Relaxed structures from a DFT study of an O vacancy holding one H in amorphous In-Ga-Zn oxide (In:Ga:Zn = 2:1:1)

They can include metastable forms and reference structures, such as a clean host or a free molecule. Learned potentials proposed many of the starting structures, and made any amorphous part.

A periodic cell (Ga18HIn36O98Zn18, charge +1), relaxed in r2SCAN:
171
Lattice="13.0742 0 0 0 13.0742 0 0 0 13.0742" pbc="T T T"
Zn 1.55 5.033 0.017
O 0.938 3.09 0.088
O 8.478 6.047 0.167
In 3.322 9.329 0.245
O 9.281 9.867 0.491
O 3.072 0.455 0.608
In 6.178 1.873 0.607
Zn 7.658 4.374 0.578
O 11.056 1.757 0.673
O 8.197 2.444 0.747
O 0.176 6.438 0.659
O 5.771 7.395 0.726
Zn 2.711 2.461 0.808
Ga 10.636 8.731 0.826
O 12.928 12.447 0.823
O 2.912 7.437 0.996
Zn 1.767 12.166 0.974
In 4.386 5.92 1.297
O 2.857 4.452 1.358
O 12.171 9.525 1.543
O 6.878 11.088 1.531
In 12.564 2.902 1.625
O 6.061 4.44 1.708
O 10.291 12.421 1.714
O 11.219 4.531 1.798
Ga 11.804 6.237 1.812
Zn 8.516 6.914 1.909
In 5.842 9.196 1.905
O 3.992 10.319 1.977
Zn 8.782 11.125 1.965
In 9.4 1.209 2.053
Zn 1.36 7.364 2.064
O 10.426 7.428 2.134
O 5.465 1.292 2.395
O 7.524 8.337 2.723
In 12.143 12.392 2.701
In 3.665 0.269 2.789
O 2.348 1.941 2.802
O 1.965 12.094 2.929
O 1.51 8.961 3.15
O 0.583 3.881 3.23
Zn 9.921 4.381 3.212
O 8.361 5.444 3.277
O 12.871 6.724 3.327
O 12.556 1.313 3.377
In 2.733 4.006 3.393
O 8.17 0.189 3.479
Ga 6.134 4.733 3.527
O 4.258 5.434 3.522
Ga 3.212 9.568 3.51
O 9.786 2.515 3.57
In 12.544 9.03 3.615
O 4.661 8.431 3.679
O 9.272 10.525 3.734
In 6.531 1.274 4.221
Ga 8.057 9.231 4.182
O 12.717 11.23 4.279
Ga 1.2 1.848 4.413
Ga 12.983 5.142 4.407
O 4.67 0.207 4.674
O 6.406 3.301 4.672
O 11.244 4.598 4.837
Ga 1.559 11.729 4.764
In 11.279 2.263 4.91
O 6.361 6.054 4.867
Ga 8.163 6.227 4.952
O 3.196 10.722 4.985
In 8.519 11.924 5.133
O 2.775 2.89 5.182
In 4.488 6.987 5.169
O 8.779 7.91 5.23
O 6.933 10.329 5.265
O 1.8 0.377 5.39
O 1.34 5.413 5.499
O 11.852 8.85 5.538
Zn 5.446 11.767 5.535
O 0.04 2.619 5.715
O 2.7 8.006 5.859
O 7.061 0.117 6
Zn 3.608 1.231 6.02
Zn 2.803 4.359 6.43
O 8.405 5.084 6.364
In 12.004 10.794 6.417
O 9.906 10.862 6.426
O 0.945 11.068 6.531
Zn 1.33 7.013 6.57
O 10.193 2.338 6.707
In 6.294 4.085 6.667
O 4.419 5.38 6.654
In 10.082 8.563 6.732
In 10.347 4.544 6.759
In 3.379 9.671 6.852
O 4.995 2.336 7.113
O 5.135 8.216 7.081
O 5.034 11.102 7.304
O 10.472 6.581 7.417
In 6.656 9.648 7.409
Zn 6.519 1.051 7.629
In 0.227 2.855 7.769
H 7.849 11.024 7.783
O 3.259 0.325 7.948
O 7.64 2.711 8.037
O 8.344 8.278 8.045
O 2.172 3.617 8.137
O 11.823 4.283 8.136
In 1.432 12.386 8.056
O 0.136 0.915 8.243
O 0.515 6.646 8.197
Ga 9.307 1.868 8.268
Zn 8.464 6.276 8.264
O 11.598 8.873 8.333
Zn 9.358 11.518 8.329
O 6.661 5.394 8.374
In 4.975 6.568 8.433
O 11.305 11.814 8.48
Ga 11.851 7.02 8.564
O 2.83 10.611 8.594
O 8.648 0.217 8.79
Ga 4.33 12.032 8.832
In 3.757 2.259 8.883
O 5.649 0.298 9.249
O 3.142 6.291 9.293
In 1.385 5.195 9.44
O 10.566 2.195 9.647
O 9.131 5.011 9.65
O 6.512 9.687 9.552
In 11.858 0.354 9.686
In 7.282 3.877 9.84
Ga 8.205 8.996 9.812
O 0.53 11.623 9.801
O 5.079 3.531 9.887
In 11.892 10.249 9.906
Ga 11.36 4.036 9.967
O 9.595 10.208 10.004
O 0.167 3.6 10.099
O 11.692 6.204 10.234
In 7.326 0.225 10.514
O 5.297 7.25 10.526
O 2.674 1.757 10.634
In 2.03 10.417 10.618
O 3.787 11.793 10.646
Zn 5.164 9.278 10.796
O 8.29 7.572 10.938
O 7.803 2.175 11.025
Ga 3.396 6.848 11.048
O 0.214 9.148 11.098
O 3.214 8.721 11.241
Zn 0.909 2.269 11.34
O 1.538 6.086 11.392
O 12.581 0.963 11.471
In 9.786 6.119 11.476
O 7.547 11.497 11.525
Ga 4.868 4.026 11.622
O 10.643 4.125 11.706
In 12.886 7.237 11.748
In 3.873 0.494 11.753
O 6.655 4.643 11.832
O 9.887 0.181 11.901
In 9.514 11.125 11.942
O 11.592 11.242 11.863
In 9.699 2.286 11.959
In 6.699 6.794 12.052
O 3.984 5.502 12.217
O 10.964 7.648 12.439
O 5.871 0.159 12.453
O 5.276 9.957 12.623
O 4.491 2.587 12.707
Ga 11.605 0.089 12.781
O 1.808 10.672 12.803
Ga 6.316 11.447 12.906
Zn 12.941 10.389 12.996

A periodic cell (Ga18HIn36O98Zn18, charge +1), relaxed in HSE06:
171
Lattice="13.0742 0 0 0 13.0742 0 0 0 13.0742" pbc="T T T"
Zn 1.549 5.037 0.016
O 0.937 3.092 0.104
O 8.461 6.028 0.171
In 3.347 9.321 0.215
O 9.332 9.883 0.468
O 3.064 0.449 0.603
In 6.172 1.798 0.595
Zn 7.616 4.359 0.581
O 11.064 1.747 0.673
O 8.167 2.414 0.745
O 0.182 6.447 0.652
O 5.76 7.415 0.708
Zn 2.721 2.465 0.804
Ga 10.651 8.709 0.804
O 12.925 12.431 0.829
O 2.925 7.448 0.982
Zn 1.774 12.144 0.976
In 4.386 5.934 1.289
O 2.859 4.476 1.362
O 12.199 9.468 1.522
O 6.884 11.052 1.504
In 12.564 2.9 1.629
O 6.056 4.511 1.741
O 10.267 12.438 1.748
O 11.255 4.533 1.813
Ga 11.816 6.245 1.806
Zn 8.519 6.898 1.922
In 5.845 9.178 1.926
Zn 1.36 7.391 2.033
O 4.009 10.269 1.959
Zn 8.79 11.091 1.952
In 9.392 1.218 2.055
O 10.428 7.419 2.113
O 5.467 1.286 2.397
O 7.528 8.339 2.737
In 12.118 12.434 2.687
In 3.66 0.295 2.802
O 2.367 1.96 2.788
O 2.029 12.066 2.919
Zn 9.948 4.391 3.223
O 1.517 8.942 3.172
O 0.596 3.857 3.267
O 8.401 5.458 3.31
O 12.868 6.721 3.326
O 12.556 1.33 3.365
In 2.743 4.011 3.377
O 8.167 0.236 3.505
O 9.824 2.518 3.549
O 4.237 5.447 3.538
Ga 3.212 9.579 3.505
Ga 6.099 4.752 3.555
In 12.56 9.04 3.599
O 4.659 8.447 3.713
O 9.243 10.536 3.74
In 6.519 1.291 4.225
Ga 8.056 9.23 4.202
O 12.723 11.247 4.222
Ga 1.193 1.888 4.395
Ga 12.987 5.152 4.406
O 4.677 0.216 4.675
O 6.389 3.312 4.688
Ga 1.563 11.753 4.75
In 11.277 2.277 4.914
O 11.26 4.588 4.853
O 6.363 6.075 4.863
Ga 8.164 6.236 4.968
O 3.154 10.701 4.999
In 8.501 11.936 5.121
O 2.764 2.919 5.166
In 4.489 6.995 5.179
O 1.827 0.407 5.319
O 8.783 7.92 5.255
O 6.939 10.332 5.28
O 11.828 8.905 5.509
O 1.289 5.417 5.554
Zn 5.476 11.798 5.567
O 0.024 2.565 5.737
O 2.724 7.986 5.921
O 7.052 0.125 5.995
Zn 3.592 1.246 6.008
In 11.973 10.855 6.335
Zn 2.791 4.37 6.43
O 8.41 5.102 6.386
O 9.91 10.925 6.41
O 0.877 11.172 6.509
O 4.419 5.385 6.647
Zn 1.325 7.016 6.605
O 10.17 2.353 6.693
In 6.274 4.078 6.681
In 10.106 8.556 6.743
In 10.353 4.549 6.76
In 3.415 9.666 6.849
O 4.974 2.342 7.125
O 5.159 8.219 7.106
O 5.037 11.097 7.312
O 10.5 6.572 7.402
In 6.671 9.651 7.426
Zn 6.508 1.059 7.628
In 0.226 2.849 7.77
H 7.854 11.023 7.761
O 3.232 0.331 7.951
O 7.63 2.715 8.043
O 2.16 3.613 8.139
O 11.813 4.256 8.143
O 8.366 8.271 8.051
In 1.413 12.38 8.084
O 0.515 6.655 8.242
O 0.157 0.93 8.297
Ga 9.297 1.875 8.26
Zn 8.443 6.263 8.253
Zn 9.37 11.531 8.339
O 6.631 5.373 8.37
In 4.969 6.565 8.428
O 11.574 8.848 8.357
O 11.309 11.832 8.509
Ga 11.843 7.005 8.585
O 2.814 10.605 8.562
O 8.635 0.228 8.778
Ga 4.304 12.04 8.817
In 3.746 2.26 8.89
O 5.64 0.282 9.235
O 3.158 6.253 9.3
In 1.389 5.191 9.443
O 10.563 2.192 9.632
O 6.543 9.68 9.556
In 11.834 0.376 9.689
O 9.08 5.03 9.669
In 7.268 3.87 9.847
Ga 8.229 8.982 9.815
O 0.543 11.578 9.799
O 5.084 3.494 9.909
In 11.903 10.25 9.89
Ga 11.378 4.028 9.979
O 9.6 10.208 10.009
O 0.175 3.613 10.111
O 11.673 6.175 10.242
In 7.308 0.226 10.484
O 5.302 7.231 10.525
In 2.034 10.39 10.605
O 3.745 11.803 10.617
O 2.702 1.774 10.655
Zn 5.177 9.248 10.773
O 7.805 2.157 11.018
Ga 3.4 6.831 11.044
O 8.289 7.582 10.969
O 0.199 9.128 11.098
O 3.214 8.704 11.215
Zn 0.92 2.275 11.342
O 1.533 6.083 11.385
O 12.622 0.943 11.453
In 9.764 6.1 11.482
O 7.583 11.55 11.542
Ga 4.868 4.01 11.635
O 10.609 4.099 11.689
In 12.879 7.221 11.734
In 3.844 0.466 11.757
O 6.645 4.64 11.833
O 11.609 11.238 11.85
O 9.943 0.187 11.875
In 9.541 11.139 11.925
In 9.687 2.268 11.955
In 6.7 6.785 12.055
O 3.983 5.49 12.214
O 5.834 0.126 12.441
O 10.966 7.597 12.441
O 5.265 9.968 12.575
O 4.511 2.586 12.738
Ga 11.643 0.098 12.762
O 1.823 10.651 12.793
Ga 6.323 11.425 12.886
Zn 12.951 10.372 12.977
